Relaxed structures: Pa-3 MgTe2(110) on F-43m InP(110)

1 cell of MgTe2(110) on 3 of InP(110), with [001] along [1-1-2]; the film is strained by +2.4% and +2.4% in the plane and −1.3% along its normal. The learned potential PET-MAD placed the film on the substrate, for up to three pairs of terminations. DFT then relaxed up to 6 Å on each side of the interface, with the rest of the substrate held and the rest of the film rigid, and the same atoms of each slab alone.

The strained slab of Pa-3 MgTe2(110) alone (18 Mg and 36 Te atoms), relaxed in r2SCAN+rVV10:
54
Lattice="4.162 5.886 0 -8.3241 5.886 0 0 0 35.84" pbc="T T F"
Te 1.867 3.691 6.9
Te -2.963 7.434 7.987
Te -0.175 7.683 8.048
Mg 0.519 1.692 8.397
Mg -3.51 4.614 8.553
Te 3.018 5.13 8.996
Te -0.995 3.775 9.468
Mg -3.682 8.947 10.428
Mg 0.55 6.209 10.479
Te -5.396 4.717 10.597
Te -6.173 7.372 10.664
Te -2.049 2.505 11.717
Te -2.052 6.914 11.851
Mg 0.478 1.659 12.999
Mg -3.685 4.604 13.005
Te 1.17 4.586 13.003
Te -4.373 10.507 13.005
Te -1.138 8.203 14.129
Te -5.293 6.735 14.335
Te -1.151 1.817 15.459
Te -2.047 4.449 15.458
Mg 0.483 6.079 15.463
Mg -3.683 9.022 15.463
Te -6.23 5.427 16.587
Te 2.091 3.95 16.794
Mg 0.477 1.661 17.922
Mg -3.684 4.602 17.916
Te -2.992 7.529 17.92
Te -0.211 7.564 17.922
Te 3.024 5.26 19.046
Te -1.131 3.792 19.252
Te -5.313 4.76 20.376
Mg 0.479 6.079 20.38
Te -6.209 7.391 20.375
Mg -3.679 9.022 20.38
Te -2.068 2.484 21.504
Te -2.071 6.893 21.711
Mg 0.478 1.659 22.834
Mg -3.685 4.604 22.839
Te 1.17 4.586 22.837
Te -4.373 10.507 22.839
Te -1.159 8.182 23.991
Te -5.311 6.707 24.1
Te -1.202 1.835 25.16
Te -1.963 4.494 25.239
Mg -3.76 8.888 25.339
Mg 0.482 6.14 25.403
Te -6.388 5.433 26.354
Te 2.114 4.087 26.843
Mg -3.875 4.595 27.261
Mg 0.454 1.65 27.399
Te -3.042 7.389 27.755
Te -0.256 7.669 27.823
Te 3.318 5.519 28.92
